Relaxed structures from a DFT study of these cases:
- tetrakis(dimethylamido)hafnium adsorbed on a full inhibitor layer of butylamine (bound by BuNH2 → C4H11N*; 1.7 per nm²) on amorphous Si3N4 with 4.3 NH2 and 4.3 NH per nm²
- the reaction N-H* + Hf(NMe2)4 → N-Hf(NMe2)3* + HNMe2 (Hf(NMe2)4 = tetrakis(dimethylamido)hafnium) at a full inhibitor layer of butylamine (bound by BuNH2 → C4H11N*; 1.7 per nm²) on amorphous Si3N4 with 4.3 NH2 and 4.3 NH per nm²
- the reaction [C4H10N]H* + Hf(NMe2)4 → [C4H10N]Hf(NMe2)3* + HNMe2 (Hf(NMe2)4 = tetrakis(dimethylamido)hafnium) at a full inhibitor layer of butylamine (bound by BuNH2 → C4H11N*; 1.7 per nm²) on amorphous Si3N4 with 4.3 NH2 and 4.3 NH per nm²
- tetrakis(dimethylamido)hafnium adsorbed on a full inhibitor layer of butylamine (bound by BuNH2 → C4H11N*; 1.7 per nm²), less one molecule per cell, on amorphous Si3N4 with 4.3 NH2 and 4.3 NH per nm²
- the reaction N-H* + Hf(NMe2)4 → N-Hf(NMe2)3* + HNMe2 (Hf(NMe2)4 = tetrakis(dimethylamido)hafnium) at a full inhibitor layer of butylamine (bound by BuNH2 → C4H11N*; 1.7 per nm²), less one molecule per cell, on amorphous Si3N4 with 4.3 NH2 and 4.3 NH per nm²
- the reaction [C4H10N]H* + Hf(NMe2)4 → [C4H10N]Hf(NMe2)3* + HNMe2 (Hf(NMe2)4 = tetrakis(dimethylamido)hafnium) at a full inhibitor layer of butylamine (bound by BuNH2 → C4H11N*; 1.7 per nm²), less one molecule per cell, on amorphous Si3N4 with 4.3 NH2 and 4.3 NH per nm²

They can include metastable forms and reference structures, such as a clean host or a free molecule. Learned potentials proposed many of the starting structures, and made any amorphous part.

A slab (C16H74HfN52Si31), relaxed in r2SCAN+rVV10 with the first 39 atoms held:
174
Lattice="10.7284 0 0 0.5929 10.8538 0 0 0 30" pbc="T T F"
H 2.188 4.547 6
H 5.754 2.33 6.18
H 10.494 4.261 6.169
H 3.997 7.335 6.398
H 6.981 8.052 6.417
H 3.483 2.948 6.589
H 6.258 10.457 6.727
H 5.228 4.859 6.786
Si 1.007 4.577 6.898
H 1.956 8.568 7.009
H 10.335 1.802 7.178
N 3.734 6.919 7.282
Si 5.192 1.868 7.478
N 3.711 2.662 7.536
N 8.811 6.255 7.483
H 2.967 10.382 7.474
N 5.474 0.144 7.553
H 8.732 0.884 7.606
H 11.187 8.916 7.608
N 0.959 6.191 7.706
Si 7.428 7.49 7.714
N 8.138 0.096 7.828
Si 4.791 5.75 7.882
Si 2.231 7.385 7.867
N 10.335 8.554 8.019
N 1.193 3.546 8.275
Si 10.277 6.88 8.401
N 3.258 10.443 8.433
Si 10.619 2.415 8.501
N 6.178 6.616 8.522
Si 6.697 0.455 8.707
N 6.376 2.136 8.839
Si 2.889 3.427 8.774
Si 9.291 9.658 8.783
Si 8.696 4.95 8.914
N 7.897 8.588 8.904
N 9.094 3.269 8.985
N 3.942 4.813 9.137
N 2.371 7.853 9.543
Si 2.188 0.781 9.614
N 0.472 1.073 9.583
Si 3.495 9.256 9.631
Si 7.544 2.985 9.779
N 9.814 5.954 9.774
N 7.292 4.709 9.937
N 3.041 2.238 10.015
N 5.022 8.67 10.041
Si 6.715 8.973 10.1
Si 6.464 6.208 10.218
N 7.037 10.658 10.279
N 9.612 10.367 10.437
Si 3.963 5.041 10.846
N 3.26 10.52 10.825
Si 10.551 0.057 11.006
N 8.136 2.113 11.147
Si 1.952 7.059 11.129
N 5.057 6.247 11.25
N 7.081 7.624 11.161
Si 7.732 0.377 11.299
N 2.345 5.314 11.342
Si 10.029 5.665 11.418
Si 3.648 2.374 11.65
N 4.655 3.698 11.598
Si 4.718 7.909 11.617
N 10.563 4.027 11.714
N 11.09 6.954 11.823
N 0.92 9.539 11.92
Si 9.539 2.643 12.111
N 3.054 7.94 12.159
N 10.566 1.258 12.293
H 5.318 3.835 12.348
Si 4.141 10.586 12.293
N 4.521 1.108 12.403
Si 1.434 4.187 12.362
N 8.67 5.813 12.435
N 2.229 2.664 12.632
H 6.151 9.529 12.618
Si 7.847 7.277 12.666
Si 10.617 8.395 12.68
N 5.175 9.23 12.683
N 7.263 0.202 12.901
H 8.415 4.996 12.979
N 8.971 8.479 13.05
Si 2.165 9.134 13.217
H 8.599 9.433 13.214
Si 1.28 1.342 13.278
Si 5.96 1.1 13.376
N 2.853 10.738 13.455
N 8.911 3.062 13.677
H 0.765 5.762 13.933
H 6.003 6.418 13.863
H 6.989 3.179 13.997
N 1.199 4.844 14.006
N 6.736 7.107 13.996
N 6.138 2.636 14.08
N 0.849 8.523 14.119
H 8.559 2.243 14.166
H 9.578 3.506 14.297
H 2.127 5.015 14.386
H 3.39 7.323 14.434
H 5.359 3.139 14.47
H 4.377 8.574 14.543
H 5.755 9.989 14.474
H 4.158 4.799 14.787
N 3.425 8.284 14.769
N 5.42 0.048 14.873
N 0.804 1.772 14.931
H 7.211 6.898 14.868
H 0.921 7.84 14.856
H 9.589 5.947 14.967
H 10.554 1.532 15.06
H 3.625 2.006 15.145
H 4.573 0.424 15.299
H 7.965 10.387 15.356
H 1.317 1.138 15.539
H 9.914 7.525 15.694
C 3.8 4.778 15.846
C 9.765 6.46 15.918
C 7.07 10.697 15.9
H 3.325 5.745 16.04
N 2.886 3.714 16.139
C 3.524 2.433 16.161
C 3.171 8.29 16.223
H 7.605 2.932 16.343
H 6.679 0.813 16.358
Hf 0.787 3.903 16.43
H 2.291 7.669 16.416
H 6.386 8.736 16.411
H 2.03 10.095 16.417
H 8.351 4.513 16.52
H 4.711 4.745 16.472
H 8.823 6.41 16.497
H 3.77 10.332 16.496
H 9.047 0.865 16.552
H 4.532 2.468 16.613
N 10.866 5.877 16.658
H 4.01 7.808 16.742
H 2.941 1.725 16.761
N 9.681 2.896 16.761
C 2.958 9.67 16.815
C 8.372 3.492 16.901
C 6.674 9.659 16.932
C 9.623 1.528 17.222
H 10.621 1.095 17.334
H 8.688 9.03 17.34
H 5.794 9.998 17.492
H 11.094 7.674 17.746
C 11.002 6.588 17.918
C 7.807 9.356 17.905
H 8.035 3.523 17.955
H 9.142 1.458 18.213
C 2.915 9.611 18.341
N 1.238 3.608 18.439
H 3.335 3.753 18.389
H 7.158 7.352 18.424
H 8.096 10.277 18.422
H 1.153 6.253 18.469
H 10.122 6.45 18.567
H 1.643 0.81 18.666
H 3.741 8.981 18.692
H 1.998 9.102 18.653
H 3.382 0.595 18.799
C 7.42 8.291 18.921
C 2.419 0.122 19.01
H 9.949 3.506 19.048
C 2.518 3.743 19.106
C 0.22 3.527 19.474
H 6.555 8.607 19.51
H 8.237 8.081 19.613
H 2.569 4.673 19.699
H 2.682 2.921 19.821
H 2.327 0.036 20.094
H 0.353 2.628 20.099
H 0.281 4.389 20.157

A slab (C16H74HfN52Si31), relaxed in r2SCAN+rVV10 with the first 39 atoms held:
174
Lattice="10.7284 0 0 0.5929 10.8538 0 0 0 30" pbc="T T F"
H 2.188 4.547 6
H 5.754 2.33 6.18
H 10.494 4.261 6.169
H 3.997 7.335 6.398
H 6.981 8.052 6.417
H 3.483 2.948 6.589
H 6.258 10.457 6.727
H 5.228 4.859 6.786
Si 1.007 4.577 6.898
H 1.956 8.568 7.009
H 10.335 1.802 7.178
N 3.734 6.919 7.282
Si 5.192 1.868 7.478
N 3.711 2.662 7.536
N 8.811 6.255 7.483
H 2.967 10.382 7.474
N 5.474 0.144 7.553
H 8.732 0.884 7.606
H 11.187 8.916 7.608
N 0.959 6.191 7.706
Si 7.428 7.49 7.714
N 8.138 0.096 7.828
Si 4.791 5.75 7.882
Si 2.231 7.385 7.867
N 10.335 8.554 8.019
N 1.193 3.546 8.275
Si 10.277 6.88 8.401
N 3.258 10.443 8.433
Si 10.619 2.415 8.501
N 6.178 6.616 8.522
Si 6.697 0.455 8.707
N 6.376 2.136 8.839
Si 2.889 3.427 8.774
Si 9.291 9.658 8.783
Si 8.696 4.95 8.914
N 7.897 8.588 8.904
N 9.094 3.269 8.985
N 3.942 4.813 9.137
N 2.371 7.853 9.543
Si 2.187 0.781 9.612
N 0.471 1.072 9.578
Si 3.498 9.255 9.629
Si 7.545 2.984 9.779
N 9.814 5.952 9.774
N 7.293 4.709 9.938
N 3.032 2.24 10.018
N 5.024 8.668 10.042
Si 6.718 8.971 10.102
Si 6.465 6.208 10.218
N 7.037 10.657 10.28
N 9.611 10.366 10.438
Si 3.964 5.044 10.847
N 3.26 10.518 10.82
Si 10.552 0.061 11
N 8.144 2.109 11.139
Si 1.954 7.063 11.131
N 7.089 7.619 11.161
Si 7.731 0.378 11.3
N 5.058 6.249 11.251
N 2.351 5.321 11.358
Si 10.034 5.666 11.42
Si 3.646 2.381 11.649
N 4.661 3.698 11.59
Si 4.716 7.909 11.62
N 10.577 4.034 11.727
N 11.089 6.962 11.811
N 0.924 9.54 11.902
Si 9.548 2.649 12.106
N 3.055 7.942 12.163
N 10.578 1.263 12.285
H 5.321 3.837 12.341
Si 4.14 10.587 12.284
N 4.518 1.11 12.39
Si 1.441 4.203 12.39
N 8.686 5.813 12.45
N 2.238 2.68 12.649
H 6.151 9.532 12.606
Si 7.849 7.271 12.67
Si 10.612 8.404 12.663
N 5.176 9.232 12.681
N 7.257 0.209 12.903
H 8.44 4.995 12.999
N 8.969 8.479 13.054
Si 2.163 9.138 13.207
H 8.596 9.43 13.228
Si 1.286 1.351 13.276
Si 5.948 1.102 13.374
N 2.851 10.745 13.444
N 8.876 3.031 13.648
H 6.972 3.188 13.948
H 0.624 5.721 13.939
H 5.998 6.412 13.851
H 8.461 2.186 14.033
N 1.182 4.873 14.038
N 6.735 7.095 13.995
N 6.129 2.638 14.075
N 0.839 8.535 14.098
H 5.346 3.155 14.437
H 9.485 3.403 14.376
H 2.081 5.199 14.388
H 5.74 9.985 14.422
H 3.406 7.347 14.517
H 4.354 8.63 14.611
N 5.374 0.041 14.848
H 4.117 4.831 14.759
N 3.401 8.324 14.8
N 0.795 1.787 14.93
H 7.207 6.866 14.863
H 0.883 7.876 14.854
H 10.552 1.511 15.035
H 3.638 2.045 15.053
H 4.501 0.392 15.242
H 7.912 10.436 15.409
H 1.312 1.171 15.553
H 9.976 6.615 15.585
C 3.845 4.779 15.842
H 8.643 1.384 15.917
H 1.803 10.093 15.948
C 6.977 10.681 15.917
C 3.602 2.421 16.093
H 7.553 3.693 16.063
H 3.381 5.736 16.105
N 2.959 3.699 16.175
C 3.05 8.415 16.238
H 6.379 8.662 16.268
H 6.516 0.776 16.439
Hf 0.855 3.854 16.436
H 4.803 4.724 16.39
H 8.597 5.078 16.374
H 2.235 7.709 16.424
H 3.45 10.508 16.398
H 4.636 2.441 16.479
N 9.556 3.208 16.552
C 10.339 6.801 16.602
H 10.72 7.836 16.633
C 2.624 9.822 16.616
H 3.057 1.685 16.696
C 8.387 4.055 16.683
C 9.159 1.837 16.781
H 3.895 8.078 16.848
C 6.567 9.568 16.859
H 10.013 1.202 17.038
N 0.61 5.84 17.008
H 9.463 6.788 17.272
H 8.585 9.074 17.394
H 5.625 9.826 17.357
H 8.454 1.758 17.625
H 8.014 4.091 17.724
C 7.637 9.278 17.904
C 2.175 10.012 18.063
H 1.28 0.205 18.183
H 7.11 7.196 18.205
H 1.275 9.414 18.239
N 1.167 3.029 18.33
H 3.27 3.152 18.413
C 1.071 6.174 18.35
H 1.411 7.219 18.403
H 7.803 10.173 18.513
H 1.904 5.538 18.65
C 7.263 8.103 18.797
H 9.857 2.976 18.872
C 2.424 2.9 19.047
H 4.123 10.291 18.978
H 11.002 6.061 19.101
H 3.531 8.628 19.069
C 3.228 9.677 19.111
C 10.837 2.785 19.298
H 6.336 8.304 19.341
H 2.561 1.881 19.445
H 8.043 7.892 19.53
H 0.132 1.751 19.683
H 2.448 3.571 19.922
H 2.851 9.868 20.117
H 0.229 3.44 20.176

A slab (C8H50N48Si31), relaxed in r2SCAN+rVV10 with the first 39 atoms held:
137
Lattice="10.7284 0 0 0.5929 10.8538 0 0 0 27.5" pbc="T T F"
H 2.188 4.547 6
H 5.754 2.33 6.18
H 10.494 4.261 6.169
H 3.997 7.335 6.398
H 6.981 8.052 6.417
H 3.483 2.948 6.589
H 6.258 10.457 6.727
H 5.228 4.859 6.786
Si 1.007 4.577 6.898
H 1.956 8.568 7.009
H 10.335 1.802 7.178
N 3.734 6.919 7.282
Si 5.192 1.868 7.478
N 3.711 2.662 7.536
N 8.811 6.255 7.483
H 2.967 10.382 7.474
N 5.474 0.144 7.553
H 8.732 0.884 7.605
H 11.187 8.916 7.608
N 0.959 6.191 7.706
Si 7.428 7.49 7.714
N 8.138 0.096 7.828
Si 4.791 5.75 7.882
Si 2.231 7.385 7.867
N 10.335 8.554 8.019
N 1.193 3.546 8.275
Si 10.277 6.88 8.401
N 3.258 10.443 8.433
Si 10.619 2.415 8.501
N 6.178 6.616 8.522
Si 6.697 0.455 8.707
N 6.376 2.136 8.839
Si 2.889 3.427 8.774
Si 9.291 9.658 8.783
Si 8.696 4.95 8.914
N 7.897 8.588 8.904
N 9.094 3.269 8.985
N 3.942 4.813 9.137
N 2.371 7.853 9.543
Si 2.181 0.78 9.612
N 0.465 1.072 9.584
Si 3.491 9.256 9.631
Si 7.553 2.982 9.771
N 9.813 5.947 9.779
N 7.282 4.704 9.932
N 3.035 2.235 10.014
N 5.02 8.678 10.044
Si 6.714 8.974 10.101
Si 6.461 6.213 10.211
N 7.032 10.661 10.281
N 9.597 10.374 10.438
Si 3.941 5.059 10.847
N 3.249 10.518 10.822
Si 10.538 0.059 11.003
Si 1.939 7.055 11.118
N 8.118 2.128 11.161
N 5.052 6.256 11.229
N 7.086 7.621 11.153
Si 7.72 0.385 11.308
N 2.316 5.314 11.291
Si 10.033 5.653 11.431
Si 4.704 7.909 11.614
Si 3.609 2.379 11.663
N 4.557 3.752 11.724
N 10.575 4.028 11.759
N 11.082 6.957 11.822
H 5.552 3.701 11.874
N 0.907 9.531 11.9
Si 9.533 2.652 12.135
N 3.041 7.937 12.147
N 10.531 1.241 12.297
Si 4.128 10.584 12.287
N 4.51 1.112 12.381
Si 1.47 4.218 12.399
N 8.658 5.802 12.431
N 2.196 2.643 12.635
H 6.138 9.521 12.638
Si 7.836 7.263 12.66
Si 10.594 8.398 12.664
N 5.161 9.226 12.693
N 7.24 0.215 12.913
H 8.467 5.014 13.042
N 8.949 8.475 13.055
Si 2.148 9.123 13.2
H 8.575 9.428 13.212
Si 1.245 1.326 13.283
Si 5.932 1.116 13.371
N 2.84 10.721 13.446
N 8.892 3.056 13.711
H 5.978 6.392 13.795
H 6.909 3.175 14.038
H 5.244 3.25 14.018
N 1.522 4.955 13.973
H 1.004 5.823 14.039
N 6.709 7.072 13.98
H 8.526 2.204 14.133
N 6.048 2.645 14.131
N 0.809 8.551 14.111
H 9.644 3.373 14.316
H 3.263 7.232 14.463
H 4.341 8.434 14.515
H 5.573 10.062 14.47
H 1.238 4.326 14.716
H 7.184 6.787 14.829
N 3.376 8.202 14.755
N 5.35 0.085 14.868
N 0.724 1.826 14.868
H 0.841 7.886 14.866
H 10.675 1.279 15.222
H 7.863 10.257 15.245
H 4.57 0.551 15.327
H 1.46 1.8 15.564
C 7.019 10.612 15.84
H 1.917 10.085 16.069
C 3.106 8.316 16.2
H 6.722 0.689 16.328
H 6.189 8.698 16.272
H 3.61 10.399 16.349
H 2.254 7.671 16.433
C 2.786 9.735 16.631
H 3.952 7.925 16.78
C 6.584 9.553 16.834
H 8.544 8.718 17.059
H 5.768 9.928 17.466
C 7.738 9.077 17.708
H 0.714 0.778 18.031
H 6.923 7.112 18.12
C 2.534 9.847 18.127
H 2.427 1.101 18.294
H 8.147 9.924 18.27
H 1.71 9.18 18.406
C 1.609 0.42 18.545
C 7.312 7.974 18.667
H 3.412 9.492 18.679
H 8.146 7.63 19.281
H 6.523 8.321 19.339
H 1.431 0.499 19.619

A slab (C16H74HfN52Si31), relaxed in r2SCAN+rVV10 with the first 39 atoms held:
174
Lattice="10.7284 0 0 0.5929 10.8538 0 0 0 30" pbc="T T F"
H 2.188 4.547 6
H 5.754 2.33 6.18
H 10.494 4.261 6.169
H 3.997 7.335 6.398
H 6.981 8.052 6.417
H 3.483 2.948 6.589
H 6.258 10.457 6.727
H 5.228 4.859 6.786
Si 1.007 4.577 6.898
H 1.956 8.568 7.009
H 10.335 1.802 7.178
N 3.734 6.919 7.282
Si 5.192 1.868 7.478
N 3.711 2.662 7.536
N 8.811 6.255 7.483
H 2.967 10.382 7.474
N 5.474 0.144 7.553
H 8.732 0.884 7.606
H 11.187 8.916 7.608
N 0.959 6.191 7.706
Si 7.428 7.49 7.714
N 8.138 0.096 7.828
Si 4.791 5.75 7.882
Si 2.231 7.385 7.867
N 10.335 8.554 8.019
N 1.193 3.546 8.275
Si 10.277 6.88 8.401
N 3.258 10.443 8.433
Si 10.619 2.415 8.501
N 6.178 6.616 8.522
Si 6.697 0.455 8.707
N 6.376 2.136 8.839
Si 2.889 3.427 8.774
Si 9.291 9.658 8.783
Si 8.696 4.95 8.914
N 7.897 8.588 8.904
N 9.094 3.269 8.985
N 3.942 4.813 9.137
N 2.371 7.853 9.543
Si 2.182 0.781 9.61
N 0.468 1.071 9.58
Si 3.489 9.256 9.632
Si 7.56 2.977 9.763
N 9.808 5.955 9.773
N 7.279 4.699 9.933
N 3.034 2.236 10.016
N 5.022 8.683 10.034
Si 6.713 8.977 10.094
Si 6.461 6.212 10.211
N 7.04 10.66 10.276
N 9.616 10.364 10.433
N 3.248 10.522 10.826
Si 3.93 5.061 10.858
Si 10.554 0.053 11.006
N 8.131 2.113 11.145
Si 1.95 7.059 11.137
N 5.049 6.257 11.222
N 7.071 7.628 11.156
Si 7.74 0.372 11.293
N 2.33 5.321 11.376
Si 10.039 5.652 11.416
H 5.574 3.634 11.645
Si 4.725 7.915 11.608
Si 3.609 2.388 11.659
N 4.574 3.756 11.738
N 10.577 4.019 11.689
N 11.085 6.959 11.814
N 0.918 9.54 11.927
Si 9.551 2.654 12.1
N 3.06 7.954 12.149
N 10.563 1.254 12.29
Si 4.141 10.59 12.285
N 4.519 1.12 12.374
N 8.658 5.806 12.407
Si 1.414 4.232 12.48
H 6.157 9.538 12.608
N 2.22 2.672 12.663
Si 7.849 7.274 12.653
Si 10.619 8.388 12.684
N 5.181 9.24 12.675
N 7.263 0.184 12.89
H 8.419 5.004 12.978
N 8.97 8.478 13.039
Si 2.165 9.132 13.213
H 8.594 9.432 13.195
Si 5.965 1.101 13.341
Si 1.274 1.332 13.276
N 2.86 10.737 13.461
N 8.936 3.078 13.672
H 5.388 3.294 13.727
H 6.021 6.382 13.827
N 6.109 2.654 14.035
H 7.013 3.116 13.952
H 0.867 5.783 14.02
N 6.727 7.096 13.975
N 1.154 4.808 14.079
N 0.857 8.511 14.123
H 8.639 2.271 14.213
H 9.602 3.607 14.227
H 4.007 5.037 14.329
H 3.332 7.281 14.389
H 4.399 8.478 14.485
H 5.782 9.994 14.472
H 2.986 3.192 14.676
N 3.443 8.228 14.745
H 0.938 7.807 14.843
N 5.441 0.062 14.853
N 0.854 1.791 14.932
H 9.5 6.026 14.858
H 7.197 6.897 14.851
H 10.577 1.82 15.067
H 4.597 0.436 15.281
H 7.999 10.431 15.313
C 4.031 4.772 15.389
H 9.747 7.646 15.508
H 1.19 1.06 15.552
N 3.175 3.581 15.604
H 5.065 4.57 15.684
C 9.67 6.586 15.782
C 7.112 10.75 15.866
H 3.664 5.622 15.962
H 4.841 2.368 16.095
Hf 0.917 4.193 16.158
H 8.369 4.546 16.245
C 3.25 8.206 16.205
H 6.724 0.882 16.291
H 3.224 1.616 16.301
C 3.808 2.531 16.416
H 8.761 6.499 16.408
H 2.385 7.572 16.418
N 10.837 6.105 16.493
H 6.463 8.798 16.45
H 2.085 9.985 16.494
H 3.822 10.255 16.464
H 7.803 2.917 16.567
N 9.892 3.176 16.734
H 4.117 7.73 16.685
C 3.045 9.574 16.828
H 9.398 1.103 16.9
C 8.544 3.675 16.872
C 6.747 9.741 16.937
H 8.773 9.149 17.329
C 9.983 1.895 17.403
H 11.02 7.982 17.441
H 0.289 1.55 17.475
H 3.786 2.79 17.469
H 5.871 10.086 17.5
C 10.982 6.906 17.69
H 3.792 4.861 17.846
H 8.304 3.951 17.916
C 7.9 9.485 17.9
N 1.771 4.262 18.084
H 1.163 6.653 18.233
H 9.604 1.953 18.437
H 10.129 6.779 18.379
C 3.104 9.505 18.352
H 8.188 10.427 18.38
H 7.278 7.496 18.495
C 3.036 4.717 18.614
H 3.98 8.912 18.642
H 3.5 0.546 18.725
H 2.233 8.953 18.72
H 1.743 0.65 18.752
H 10.576 3.928 18.897
C 2.59 0.016 19.021
C 7.546 8.45 18.958
H 2.927 5.68 19.144
C 0.865 4.139 19.22
H 3.448 4.013 19.358
H 8.382 8.265 19.634
H 6.694 8.779 19.559
H 0.841 5.065 19.817
H 1.19 3.335 19.901
H 3.195 10.778 20.108

A slab (C8H50N48Si31), relaxed in r2SCAN+rVV10 with the first 39 atoms held:
137
Lattice="10.7284 0 0 0.5929 10.8538 0 0 0 27.5" pbc="T T F"
H 2.188 4.547 6
H 5.754 2.33 6.18
H 10.494 4.261 6.169
H 3.997 7.335 6.398
H 6.981 8.052 6.417
H 3.483 2.948 6.589
H 6.258 10.457 6.727
H 5.228 4.859 6.786
Si 1.007 4.577 6.898
H 1.956 8.568 7.009
H 10.335 1.802 7.178
N 3.734 6.919 7.282
Si 5.192 1.868 7.478
N 3.711 2.662 7.536
N 8.811 6.255 7.483
H 2.967 10.382 7.474
N 5.474 0.144 7.553
H 8.732 0.884 7.605
H 11.187 8.916 7.608
N 0.959 6.191 7.706
Si 7.428 7.49 7.714
N 8.138 0.096 7.828
Si 4.791 5.75 7.882
Si 2.231 7.385 7.867
N 10.335 8.554 8.019
N 1.193 3.546 8.275
Si 10.277 6.88 8.401
N 3.258 10.443 8.433
Si 10.619 2.415 8.501
N 6.178 6.616 8.522
Si 6.697 0.455 8.707
N 6.376 2.136 8.839
Si 2.889 3.427 8.774
Si 9.291 9.658 8.783
Si 8.696 4.95 8.914
N 7.897 8.588 8.904
N 9.094 3.269 8.985
N 3.942 4.813 9.137
N 2.371 7.853 9.543
Si 2.183 0.783 9.603
N 0.473 1.082 9.586
Si 3.485 9.253 9.629
Si 7.554 2.985 9.769
N 9.802 5.961 9.776
N 7.279 4.702 9.934
N 3.047 2.232 10.005
N 5.017 8.687 10.034
Si 6.71 8.97 10.099
Si 6.464 6.219 10.222
N 7.043 10.662 10.289
N 9.624 10.394 10.421
Si 3.926 5.064 10.849
N 3.242 10.523 10.815
Si 10.567 0.056 11.017
Si 1.924 7.072 11.14
N 8.093 2.126 11.184
N 5.043 6.253 11.218
N 7.05 7.639 11.17
Si 7.76 0.382 11.26
N 2.309 5.317 11.315
Si 10.008 5.686 11.434
Si 4.725 7.906 11.61
Si 3.597 2.394 11.653
H 5.558 3.658 11.695
N 4.553 3.763 11.747
N 10.536 4.035 11.702
N 11.073 6.968 11.842
N 0.909 9.522 11.905
Si 9.54 2.654 12.143
N 3.056 7.936 12.158
N 10.54 1.247 12.309
Si 4.123 10.585 12.268
N 4.513 1.122 12.363
Si 1.409 4.203 12.36
N 8.626 5.831 12.414
N 2.181 2.658 12.608
H 6.144 9.51 12.613
Si 7.886 7.355 12.681
Si 10.53 8.431 12.704
N 5.165 9.245 12.673
N 7.253 0.235 12.916
H 8.361 5.039 12.982
N 8.922 8.587 13.05
Si 2.141 9.113 13.193
Si 1.272 1.331 13.315
H 8.168 10.147 13.281
Si 5.888 1.132 13.388
N 2.852 10.719 13.439
N 8.967 3.093 13.741
H 6.056 6.375 13.786
H 5.405 3.341 13.854
H 7.052 3.071 14.009
N 1.199 4.785 13.993
H 0.921 5.759 14.05
N 6.719 7.121 13.975
N 6.119 2.657 14.075
N 0.822 8.557 14.121
H 9.638 3.712 14.19
H 8.865 2.272 14.328
H 4.345 8.732 14.343
H 3.31 6.439 14.424
H 2.01 4.639 14.58
H 5.975 9.964 14.627
H 7.194 6.892 14.842
N 3.468 8.477 14.813
N 5.261 0.101 14.866
H 4.242 0.241 14.891
H 0.853 7.924 14.901
N 0.983 1.739 14.964
H 0.628 2.667 15.15
C 3.592 7.077 15.268
H 7.866 0.729 15.55
H 0.484 1.044 15.503
H 4.642 6.874 15.487
H 3.318 9.106 15.596
H 8.115 9.9 15.849
C 7.339 0.058 16.234
C 5.857 0.373 16.206
H 3.052 4.61 16.334
H 1.692 6.769 16.257
H 5.681 1.427 16.422
C 2.759 6.75 16.497
H 5.913 10.62 16.941
H 5.29 5.485 17.038
C 3.11 5.388 17.104
H 9.86 0.968 17.152
H 10.368 10.059 17.171
H 2.921 7.524 17.259
C 7.902 0.199 17.642
C 9.422 0.112 17.67
H 2.348 5.131 17.845
C 4.485 5.337 17.76
H 7.586 1.159 18.066
H 4.652 4.37 18.237
H 8.063 10.277 18.284
H 4.579 6.107 18.53
H 9.803 0.116 18.692
